Relaxed structures from a DFT study of interstitial H near the interface of amorphous HfO2 on amorphous InGaZn4O7

They can include metastable forms and reference structures, such as a clean host or a free molecule. Learned potentials proposed many of the starting structures, and made any amorphous part.

A periodic cell (Ga11HHf40In11O157Zn44, charge +1), relaxed in r2SCAN:
264
Lattice="11 0 0 0 11 0 0 0 26.5684" pbc="T T T"
O 4.392 8.62 0.119
O 2.956 6.474 0.643
O 10.949 7.128 0.553
In 1.481 2.526 0.851
O 6.771 8.979 0.911
O 9.713 9.506 0.879
Zn 7.338 7.12 1.115
Zn 0.146 10.801 1.053
O 6.173 5.563 1.315
Zn 5.894 1.808 1.44
Zn 2.86 8.375 1.427
O 1.868 9.98 1.428
O 1.291 4.489 1.475
O 5.174 10.989 1.525
In 7.984 10.523 1.586
O 10.858 1.584 2.021
Zn 4.419 6.016 1.964
Zn 3.324 0.064 2.143
Zn 10.164 7.934 2.182
O 7.792 1.453 2.311
O 2.625 1.863 2.478
Zn 5.537 9.148 2.502
O 5.389 3.264 2.579
O 8.899 4.133 2.67
Zn 6.925 4.375 2.69
Ga 9.296 2.369 2.769
O 8.42 7.264 2.785
O 4.23 7.813 2.856
Zn 1.461 5.183 3.225
O 3.442 5.434 3.611
O 7.044 9.961 3.578
Zn 0.98 1.846 3.716
In 3.727 3.226 3.737
O 0.106 6.514 3.655
O 10.257 9.178 3.91
O 3.983 10.581 4
In 9.043 5.714 4.117
Zn 5.783 0.242 4.369
O 1.712 3.532 4.442
Zn 8.204 8.689 4.447
O 9.952 1.88 4.51
O 7.091 4.884 4.617
Ga 3.626 7.069 4.579
O 2.183 8.354 4.572
Zn 10.133 10.943 4.713
Ga 0.396 7.959 4.774
O 5.024 2.066 5.02
O 1.264 0.3 5.088
Ga 2.732 10.034 5.161
Zn 6.361 3.367 5.462
O 8.27 7.203 5.674
O 5.046 7.395 5.7
Zn 1.04 4.686 5.923
O 10.044 4.96 5.861
Zn 9.553 3.069 6.095
Zn 6.521 6.151 6.074
O 8.89 10.395 6.101
O 2.359 6.091 6.286
O 6.001 10.852 6.378
Ga 1.169 1.344 6.641
O 0.073 7.942 6.581
Zn 4.654 1.303 6.744
O 7.761 2.424 6.728
Zn 5.363 8.992 6.736
Ga 7.684 0.506 6.928
O 0.446 2.986 6.927
O 5.355 4.524 6.868
O 3.292 9.502 6.876
In 9.469 6.565 7.319
O 2.841 1.138 7.403
Zn 10.164 9.559 7.374
Zn 3.706 5.301 7.469
Zn 1.976 7.646 7.555
O 0.108 0.276 7.716
O 7.646 5.52 7.967
O 6.348 8.357 8.347
In 6.59 3.654 8.396
O 5.225 2.035 8.47
Ga 2.654 10.455 8.451
O 7.72 0.266 8.741
Zn 0.649 3.872 8.713
O 10.722 5.579 8.717
O 9.399 8.394 8.794
O 2.607 4.15 8.882
O 3.501 6.898 8.852
O 1.475 9.069 8.851
Zn 3.316 2.36 9.187
Ga 0.226 0.919 9.444
Zn 4.632 8.365 9.442
Zn 5.741 0.546 9.549
In 6.738 6.469 9.573
O 4.191 10.258 9.577
O 2.032 0.771 9.831
O 10.667 2.591 9.815
In 7.697 9.358 9.826
O 5.359 4.901 10.019
In 10.958 8.945 10.315
Zn 8.262 1.356 10.431
O 7.364 3.115 10.394
In 3.308 5.505 10.443
Ga 10.306 5.897 10.447
O 10.101 10.869 10.409
O 8.444 6.096 10.847
O 6.058 7.985 10.851
O 4.07 2.118 11.022
O 6.849 0.043 11.062
O 0.499 7.122 11.121
Zn 5.571 3.375 11.353
In 3.302 10.984 11.497
Zn 8.437 4.224 11.607
O 8.851 8.903 11.59
O 10.427 4.539 11.711
Zn 10.791 2.616 11.775
O 1.582 9.778 11.92
O 2.279 4.605 12.066
O 3.736 6.876 12.121
Zn 2.084 7.942 12.178
O 9.085 1.619 12.318
Zn 9.452 10.662 12.28
Zn 2.754 2.683 12.376
Zn 8.38 7.255 12.49
Ga 5.192 7.952 12.561
O 4.686 9.721 12.567
Zn 6.126 0.086 12.836
O 1.05 1.786 12.954
Zn 0.557 5.45 13.066
O 5.136 4.062 13.159
H 7.626 9.28 13.295
O 3.849 0.939 13.415
O 8.193 4.126 13.542
O 6.614 7.127 13.461
Zn 3.468 5.148 13.601
Zn 1.068 10.832 13.687
O 6.553 1.732 13.827
O 1.418 7.107 13.787
Ga 8.309 2.297 13.916
Zn 6.496 5.12 13.933
O 9.592 6.625 13.869
O 10.242 9.95 13.9
O 7.288 9.854 14.001
Zn 10.761 8.093 14.345
O 2.943 3.184 14.37
O 10.93 4.235 14.613
Zn 4.08 10.271 14.603
Hf 4.804 2.291 14.715
O 4.561 8.22 14.751
O 2.211 9.705 14.868
Hf 1.128 2.66 14.978
O 9.387 1.538 15.216
Hf 9.27 5.205 15.312
O 3.126 5.752 15.443
Hf 2.596 7.708 15.43
Hf 8.848 10.348 15.432
O 1.02 0.818 15.593
O 7.239 5.845 15.613
Hf 6.453 7.755 15.631
O 4.762 0.707 16.026
O 8.418 8.393 16.013
O 5.074 3.787 16.073
O 8.174 3.701 16.202
O 0.664 7.922 16.165
O 7.527 0.457 16.491
O 10.289 9.971 16.685
O 1.823 3.3 16.791
Hf 1.357 10.27 16.895
O 5.393 6.605 17.043
O 5.885 9.125 17.03
Hf 3.359 4.64 17.146
O 9.766 6.015 17.063
O 2.927 8.806 17.182
Hf 8.717 2.054 17.273
Hf 6.606 4.7 17.395
Hf 10.159 7.969 17.517
Hf 5.844 0.094 17.666
O 1.962 0.703 18.1
O 10.229 3.504 18.063
Hf 4.455 7.955 18.232
O 10.185 1.016 18.292
O 2.963 6.268 18.304
O 7.248 2.916 18.358
Hf 0.904 2.309 18.511
O 4.881 4.312 18.509
O 7.686 5.837 18.725
O 0.426 9.311 18.675
O 8.761 8.685 18.887
O 7.535 0.378 18.953
O 4.726 9.914 18.983
O 5.101 1.522 19.209
O 2.309 3.84 19.183
Hf 9.568 5.121 19.173
O 0.177 6.718 19.173
Hf 9.354 10.619 19.587
O 5.633 7.438 19.842
Hf 4.187 3.271 20.097
Hf 1.803 5.69 20.075
Hf 7.213 2.033 20.348
Hf 7.666 7.71 20.288
O 8.648 3.668 20.406
O 0.637 2.036 20.514
Hf 1.131 8.883 20.458
Hf 4.379 0.024 20.575
O 2.744 7.59 20.597
O 2.415 10.396 20.61
O 10.942 4.687 20.747
O 8.988 1.154 20.846
O 8.97 6.421 20.936
O 5.891 3.458 21.113
O 10.876 10.404 21.061
O 3.357 1.724 21.203
O 3.529 4.996 21.194
O 8.354 9.538 21.264
O 6.189 0.538 21.426
Hf 10.019 2.773 21.578
Hf 4.694 7.404 21.687
Hf 1.593 0.807 21.881
O 4.718 9.473 21.891
O 10.959 7.997 22.043
O 6.716 8.003 22.158
O 1.392 5.947 22.309
Hf 10.193 5.92 22.481
O 5.732 5.908 22.639
O 7.827 2.553 22.667
Hf 6.604 10.049 22.721
O 1.691 3.202 22.92
Hf 9.908 9.894 22.868
O 10.83 1.174 22.965
Hf 6.524 4.093 22.989
O 1.591 9.729 23.003
Hf 2.901 4.647 23.135
O 10.283 3.968 23.217
O 8.259 5.505 23.444
O 3.561 7.331 23.364
Hf 1.527 7.708 23.475
O 4.598 3.499 23.629
O 8.29 10.909 23.551
O 2.389 0.984 23.802
O 8.842 8.287 23.778
Hf 7.108 7.099 24.104
O 5.721 0.613 24.229
Hf 0.504 2.483 24.518
O 10.94 6.737 24.475
O 6.064 8.913 24.5
Hf 7.742 1.52 24.656
O 2.431 5.697 24.831
O 10.769 9.706 24.763
Hf 4.064 1.896 24.865
Zn 9.119 4.168 24.914
O 7.17 3.591 24.979
Hf 1.841 10.438 25.027
O 9.527 2.114 25.124
O 5.597 6.123 25.248
O 2.131 8.418 25.293
Hf 3.906 7.163 25.465
O 2.381 2.944 25.569
O 10.964 4.13 25.747
Hf 9.843 8.118 25.655
O 3.664 0.045 25.788
O 8.183 7.02 25.913
O 0.812 0.905 26.053
Hf 5.558 10.194 26.069
O 7.286 0.395 26.312
Zn 5.903 4.414 26.278
O 5.102 2.618 26.39
Hf 1.088 5.655 26.409

A periodic cell (Ga11HHf40In11O157Zn44, charge -1), relaxed in r2SCAN:
264
Lattice="11 0 0 0 11 0 0 0 26.5684" pbc="T T T"
O 4.388 8.608 0.15
O 10.944 7.108 0.551
O 2.943 6.476 0.674
In 1.443 2.506 0.847
O 6.775 8.96 0.907
O 9.71 9.488 0.861
Zn 7.338 7.097 1.103
Zn 0.149 10.774 1.051
O 6.167 5.542 1.314
Zn 5.895 1.783 1.424
O 1.276 4.471 1.474
Zn 2.854 8.361 1.459
O 1.857 9.958 1.484
O 5.16 10.969 1.522
In 7.987 10.505 1.58
O 10.842 1.563 2.027
Zn 4.425 6.021 1.976
Zn 3.317 0.056 2.156
Zn 10.157 7.923 2.169
O 7.792 1.438 2.308
O 2.606 1.853 2.478
Zn 5.535 9.13 2.491
O 5.39 3.235 2.572
O 8.89 4.126 2.675
Zn 6.913 4.364 2.697
Ga 9.288 2.362 2.775
O 8.415 7.258 2.773
O 4.233 7.804 2.885
Zn 1.465 5.188 3.209
O 3.446 5.422 3.608
O 0.108 6.521 3.641
O 7.035 9.958 3.569
Zn 0.972 1.844 3.726
In 3.722 3.215 3.727
O 10.248 9.188 3.891
O 3.966 10.604 4.019
In 9.031 5.722 4.117
Zn 5.777 0.238 4.37
O 1.706 3.538 4.424
O 9.948 1.889 4.513
Zn 8.204 8.713 4.461
O 7.079 4.893 4.617
Ga 3.603 7.045 4.617
O 2.181 8.37 4.561
Zn 10.129 10.949 4.716
Ga 0.394 7.973 4.753
O 5.016 2.068 5.019
O 1.236 0.298 5.113
Ga 2.721 10.043 5.178
Zn 6.355 3.369 5.464
O 8.272 7.214 5.658
O 5.046 7.39 5.708
Zn 1.041 4.71 5.894
O 10.041 4.983 5.854
Zn 9.55 3.089 6.103
Zn 6.525 6.156 6.105
O 8.883 10.394 6.092
O 2.38 6.115 6.237
O 6.005 10.854 6.37
O 0.085 7.961 6.559
Zn 4.646 1.298 6.744
Ga 1.138 1.357 6.667
O 7.758 2.43 6.708
Zn 5.36 8.995 6.739
Ga 7.686 0.514 6.936
O 0.454 3.025 6.898
O 5.331 4.517 6.853
O 3.292 9.496 6.884
In 9.455 6.608 7.324
O 2.821 1.126 7.381
Zn 10.207 9.596 7.375
Zn 3.704 5.331 7.476
Zn 1.973 7.694 7.544
O 0.013 0.367 7.746
O 7.611 5.558 7.937
O 6.345 8.349 8.329
In 6.55 3.669 8.393
O 5.195 2.025 8.461
Ga 2.668 10.479 8.472
O 7.72 0.292 8.748
Zn 0.665 3.945 8.676
O 10.697 5.623 8.716
O 9.395 8.43 8.742
O 3.455 6.939 8.823
O 1.401 9.155 8.791
O 2.622 4.18 8.858
Zn 3.304 2.383 9.208
Zn 4.642 8.361 9.438
Ga 0.23 0.959 9.493
Zn 5.742 0.599 9.619
In 6.76 6.453 9.621
O 4.203 10.26 9.579
O 2.047 0.795 9.828
O 10.766 2.667 9.794
In 7.683 9.364 9.789
O 5.314 4.94 9.998
O 7.296 3.143 10.325
In 10.941 8.994 10.324
In 3.278 5.549 10.442
Zn 8.244 1.38 10.478
Ga 10.302 5.958 10.463
O 10.107 10.95 10.52
O 6.067 8.015 10.838
O 8.439 6.053 10.871
O 4.095 2.115 11.02
O 0.573 7.164 11.035
O 6.875 0.009 11.08
Zn 5.578 3.409 11.355
In 3.37 0.004 11.523
O 8.937 8.81 11.457
Zn 10.901 2.725 11.743
Zn 8.502 4.151 11.658
O 10.497 4.637 11.724
O 1.63 9.82 11.899
O 9.059 2.132 12.122
O 2.318 4.605 12.07
O 3.723 6.939 12.054
Zn 2.077 7.982 12.173
Zn 9.342 10.535 12.308
Zn 2.784 2.68 12.409
Zn 8.315 7.313 12.517
Ga 5.187 7.972 12.564
O 4.742 9.763 12.597
O 1.043 1.841 12.975
Zn 6.428 10.834 12.98
Zn 0.584 5.471 13.1
O 5.118 4.057 13.152
H 8.319 0.204 13.369
O 3.723 0.964 13.448
O 6.556 7.03 13.396
O 8.181 4.191 13.633
Zn 3.474 5.141 13.626
Zn 1.087 10.861 13.667
O 6.526 1.729 13.768
Ga 8.299 2.314 13.827
O 1.43 7.117 13.778
O 9.566 6.663 13.87
O 10.336 9.896 13.868
Zn 6.473 5.105 13.978
Zn 10.774 8.091 14.328
O 2.943 3.225 14.405
O 6.979 9.561 14.397
Zn 4.115 10.265 14.588
Hf 4.801 2.256 14.686
O 10.947 4.309 14.661
O 4.499 8.173 14.719
O 2.226 9.733 14.892
Hf 1.119 2.702 14.985
O 9.371 1.641 15.179
Hf 8.712 10.369 15.23
Hf 9.262 5.268 15.335
Hf 2.585 7.723 15.442
O 3.086 5.756 15.452
Hf 6.475 7.857 15.527
O 0.999 0.858 15.579
O 7.243 5.918 15.636
O 4.78 0.686 16.01
O 5.103 3.778 16.045
O 8.477 8.369 16.026
O 0.639 7.992 16.167
O 8.199 3.801 16.29
O 7.546 0.479 16.488
O 10.191 10.07 16.575
O 1.843 3.301 16.82
Hf 1.266 10.276 16.831
O 5.322 6.534 17.046
O 5.875 9.071 17.048
Hf 3.392 4.633 17.125
O 9.801 6.066 17.137
Hf 8.738 2.063 17.198
O 2.881 8.757 17.222
Hf 6.593 4.721 17.384
Hf 10.012 8.093 17.384
Hf 5.861 0.05 17.649
O 1.912 0.673 18.077
O 10.27 3.532 18.07
Hf 4.443 7.905 18.217
O 10.144 1.052 18.309
O 7.234 2.832 18.325
O 2.955 6.201 18.343
Hf 0.909 2.297 18.519
O 4.881 4.243 18.516
O 0.248 9.4 18.633
O 7.673 5.808 18.766
O 8.705 8.648 18.895
O 7.497 0.26 18.978
O 4.727 9.871 18.967
O 5.085 1.47 19.211
Hf 9.568 5.109 19.178
O 2.314 3.768 19.252
O 0.324 6.844 19.399
Hf 9.365 10.584 19.545
O 5.624 7.396 19.846
Hf 4.185 3.203 20.095
Hf 1.855 5.649 20.105
Hf 7.202 1.964 20.285
Hf 7.65 7.659 20.288
Hf 1.042 8.726 20.337
O 8.64 3.619 20.371
O 0.623 1.972 20.527
O 2.382 10.278 20.548
O 2.762 7.56 20.623
Hf 4.344 10.944 20.555
O 10.935 4.648 20.744
O 8.972 1.093 20.837
O 8.984 6.391 20.941
O 10.875 10.313 21.047
O 5.901 3.381 21.116
O 3.323 1.637 21.195
O 3.596 4.995 21.205
O 8.351 9.491 21.28
O 6.164 0.488 21.417
Hf 9.996 2.716 21.562
Hf 4.682 7.356 21.676
Hf 1.573 0.674 21.83
O 4.697 9.422 21.902
O 10.953 7.975 22.07
O 6.702 7.966 22.163
O 1.409 5.927 22.323
Hf 10.229 5.869 22.459
O 7.873 2.514 22.682
O 5.749 5.86 22.659
Hf 6.585 10.02 22.711
Hf 9.871 9.848 22.832
O 10.834 1.127 22.945
O 1.755 3.266 22.978
Hf 6.552 4.041 22.969
O 1.657 9.713 23.016
O 10.308 3.913 23.201
Hf 2.98 4.684 23.155
O 8.283 5.465 23.441
O 3.562 7.25 23.373
Hf 1.535 7.706 23.459
O 4.635 3.463 23.636
O 8.273 10.864 23.562
O 2.34 0.99 23.791
O 8.826 8.247 23.782
Hf 7.103 7.052 24.092
O 5.721 0.574 24.229
Hf 0.548 2.452 24.474
O 10.964 6.703 24.483
O 6.043 8.867 24.51
Hf 7.761 1.492 24.652
O 10.778 9.652 24.726
Hf 4.053 1.87 24.85
Zn 9.143 4.122 24.893
O 2.472 5.65 24.887
O 7.181 3.562 24.977
Hf 1.833 10.418 25.009
O 9.546 2.077 25.109
O 5.59 6.102 25.265
O 2.144 8.396 25.288
Hf 3.905 7.152 25.486
O 2.397 2.887 25.601
Hf 9.844 8.082 25.634
O 10.988 4.088 25.741
O 3.66 0.008 25.76
O 8.184 6.98 25.91
O 0.805 0.865 26.055
Hf 5.556 10.169 26.057
O 7.278 0.378 26.318
Zn 5.901 4.386 26.265
O 5.105 2.587 26.375
Hf 1.085 5.635 26.403

A periodic cell (Ga11HHf40In11O157Zn44, charge -1), relaxed in r2SCAN:
264
Lattice="11 0 0 0 11 0 0 0 26.5684" pbc="T T T"
O 4.379 8.612 0.106
O 10.929 7.1 0.53
O 2.947 6.457 0.645
In 1.457 2.507 0.861
O 6.747 8.967 0.926
O 9.708 9.478 0.864
Zn 7.317 7.113 1.109
Zn 0.133 10.783 1.066
O 6.173 5.544 1.298
Zn 5.888 1.8 1.439
O 1.878 9.97 1.362
O 1.266 4.473 1.469
Zn 2.87 8.359 1.451
O 5.172 10.986 1.483
In 7.981 10.502 1.585
O 10.845 1.56 2.023
Zn 4.423 5.992 1.965
Zn 3.326 0.062 2.11
Zn 10.16 7.907 2.168
O 7.781 1.443 2.284
O 2.617 1.841 2.474
Zn 5.511 9.168 2.542
O 5.369 3.261 2.551
O 8.896 4.12 2.642
Zn 6.915 4.359 2.691
Ga 9.282 2.353 2.772
O 8.412 7.243 2.767
O 4.227 7.789 2.849
Zn 1.46 5.174 3.219
O 3.445 5.404 3.586
O 0.109 6.535 3.604
O 7.057 9.96 3.583
Zn 0.967 1.814 3.727
In 3.728 3.204 3.749
O 10.231 9.191 3.909
O 4.041 10.556 3.942
In 9.056 5.69 4.103
Zn 5.827 0.257 4.41
O 1.695 3.517 4.416
Zn 8.185 8.631 4.398
O 9.923 1.864 4.513
O 7.105 4.868 4.607
Ga 3.618 7.023 4.599
O 2.198 8.365 4.556
Ga 0.405 7.977 4.733
Zn 10.066 10.934 4.761
O 5.048 2.057 5.02
O 1.284 0.294 5.089
Ga 2.775 10.049 5.118
Zn 6.389 3.357 5.484
O 8.29 7.186 5.655
O 5.084 7.402 5.653
O 10.072 4.953 5.84
Zn 1.069 4.666 5.909
Zn 9.567 3.061 6.11
Zn 6.535 6.146 6.081
O 2.434 6.074 6.192
O 8.916 10.399 6.237
O 6.062 10.881 6.421
O 0.12 7.901 6.545
Ga 1.184 1.346 6.643
Zn 5.411 9.003 6.689
Zn 4.706 1.332 6.776
O 7.792 2.424 6.795
O 3.408 9.576 6.814
O 0.449 2.989 6.924
O 5.374 4.521 6.855
Ga 7.715 0.526 7.047
In 9.495 6.54 7.299
O 2.868 1.191 7.395
Zn 10.306 9.533 7.355
Zn 3.714 5.256 7.477
Zn 2.038 7.605 7.457
O 0.125 0.291 7.733
O 7.66 5.542 7.977
O 6.388 8.33 8.307
In 6.617 3.663 8.394
Ga 2.756 10.508 8.401
O 5.228 2.059 8.514
Zn 0.596 3.871 8.719
O 1.614 9.074 8.69
O 2.558 4.152 8.843
O 10.72 5.595 8.75
O 3.461 6.871 8.806
O 9.598 8.352 8.823
O 7.663 0.294 8.932
Zn 3.285 2.376 9.175
Zn 4.606 8.35 9.352
Ga 0.228 0.906 9.474
Zn 5.725 0.574 9.64
In 6.683 6.424 9.597
In 7.861 9.264 9.578
O 4.247 10.261 9.569
O 2.039 0.71 9.821
O 10.652 2.57 9.829
O 5.257 4.89 10.019
In 0.303 8.993 10.242
O 7.365 3.311 10.434
In 3.217 5.487 10.428
O 10.18 10.728 10.42
Ga 10.259 6.015 10.45
Zn 8.1 1.51 10.574
O 5.853 7.885 10.809
O 8.427 6.314 10.898
O 3.934 2.177 11.036
O 0.484 7.183 11.178
Zn 5.5 3.36 11.319
O 6.467 0.719 11.436
In 3.431 0.01 11.511
Zn 8.377 4.434 11.663
O 10.358 4.621 11.699
O 8.185 9.247 11.675
Zn 10.751 2.704 11.763
O 1.677 9.783 11.924
O 2.166 4.579 12.076
O 3.612 6.747 12.207
Zn 9.468 10.676 12.217
O 9.091 1.645 12.32
Zn 2.071 7.949 12.297
Zn 2.634 2.671 12.377
Ga 5.08 7.8 12.512
Zn 8.227 7.481 12.562
O 4.688 9.605 12.568
Zn 6.59 10.166 12.567
H 6.465 1.448 12.858
O 0.946 1.814 12.984
Zn 0.54 5.451 13.061
O 5.088 3.974 13.182
O 6.473 7.003 13.434
O 3.764 0.902 13.456
O 8.165 4.179 13.583
Zn 3.418 5.104 13.6
Zn 1.069 10.847 13.684
O 6.596 1.728 13.828
O 10.179 9.965 13.85
Ga 8.38 2.371 13.916
O 9.461 6.742 13.889
O 1.338 7.103 13.854
Zn 6.412 5.068 13.996
O 7.091 9.57 14.348
O 2.874 3.164 14.393
Zn 10.724 8.133 14.368
Zn 4.116 10.223 14.547
O 10.863 4.29 14.624
Hf 4.715 2.255 14.696
O 4.472 8.198 14.816
O 2.184 9.695 14.882
Hf 1.038 2.678 14.992
O 9.392 1.587 15.218
Hf 9.229 5.307 15.337
O 3.062 5.729 15.447
Hf 8.709 10.327 15.364
Hf 2.558 7.696 15.484
Hf 6.455 7.852 15.543
O 1.001 0.829 15.579
O 7.213 5.901 15.626
O 4.752 0.721 16.038
O 5.05 3.775 16.054
O 8.444 8.365 16.128
O 8.174 3.769 16.229
O 0.621 7.98 16.204
O 7.515 0.512 16.492
O 10.216 10.025 16.613
O 1.776 3.307 16.799
Hf 1.289 10.274 16.866
O 5.346 6.582 17.046
O 5.867 9.118 17.04
Hf 3.34 4.625 17.135
O 9.786 6.047 17.13
O 2.863 8.794 17.241
Hf 8.704 2.082 17.258
Hf 6.568 4.735 17.39
Hf 10.052 8.056 17.477
Hf 5.833 0.093 17.66
O 1.922 0.7 18.084
O 10.223 3.526 18.078
Hf 4.448 7.946 18.213
O 10.15 1.046 18.295
O 2.93 6.237 18.301
O 7.223 2.908 18.351
Hf 0.887 2.306 18.52
O 4.858 4.286 18.511
O 0.267 9.425 18.666
O 7.657 5.83 18.75
O 8.7 8.691 18.915
O 7.513 0.35 18.961
O 4.721 9.903 18.976
O 5.073 1.504 19.209
O 2.3 3.807 19.201
Hf 9.541 5.119 19.19
O 0.268 6.867 19.326
Hf 9.357 10.614 19.572
O 5.611 7.429 19.839
Hf 4.168 3.235 20.093
Hf 1.821 5.681 20.081
Hf 7.195 2.007 20.332
Hf 7.637 7.695 20.3
O 8.633 3.654 20.394
Hf 1.048 8.776 20.373
O 0.626 1.999 20.524
O 2.744 7.577 20.601
O 2.377 10.315 20.573
Hf 4.337 10.981 20.566
O 10.936 4.677 20.723
O 8.976 1.135 20.843
O 8.968 6.417 20.935
O 5.875 3.428 21.11
O 10.867 10.354 21.065
O 3.318 1.675 21.201
O 3.545 4.997 21.187
O 8.335 9.527 21.28
O 6.158 0.517 21.413
Hf 10.01 2.75 21.568
Hf 4.668 7.388 21.676
Hf 1.567 0.714 21.862
O 4.69 9.454 21.899
O 10.944 7.998 22.055
O 6.691 7.993 22.157
O 1.387 5.946 22.304
Hf 10.198 5.905 22.476
O 5.725 5.888 22.626
O 7.822 2.536 22.656
Hf 6.582 10.046 22.717
O 10.816 1.158 22.946
Hf 9.872 9.874 22.855
O 1.708 3.245 22.954
Hf 6.524 4.076 22.978
O 1.63 9.728 23.03
Hf 2.926 4.672 23.136
O 10.279 3.952 23.194
O 8.254 5.492 23.433
O 3.549 7.289 23.364
Hf 1.52 7.715 23.464
O 8.27 10.898 23.548
O 4.603 3.485 23.626
O 2.328 0.993 23.809
O 8.822 8.269 23.771
Hf 7.09 7.082 24.095
O 5.715 0.596 24.214
Hf 0.525 2.456 24.5
O 10.93 6.72 24.454
O 6.057 8.895 24.496
Hf 7.735 1.507 24.657
O 10.759 9.678 24.741
O 2.431 5.668 24.845
Hf 4.047 1.885 24.852
Zn 9.127 4.142 24.896
O 7.173 3.583 24.968
Hf 1.83 10.421 25.048
O 9.526 2.097 25.097
O 5.58 6.104 25.237
O 2.113 8.389 25.292
Hf 3.889 7.145 25.473
O 2.388 2.912 25.597
Hf 9.832 8.098 25.64
O 10.969 4.106 25.726
O 3.662 0.027 25.755
O 8.163 7.011 25.904
O 0.789 0.887 26.051
Hf 5.556 10.179 26.064
O 7.302 0.356 26.291
Zn 5.904 4.394 26.272
O 5.118 2.588 26.359
Hf 1.081 5.632 26.407
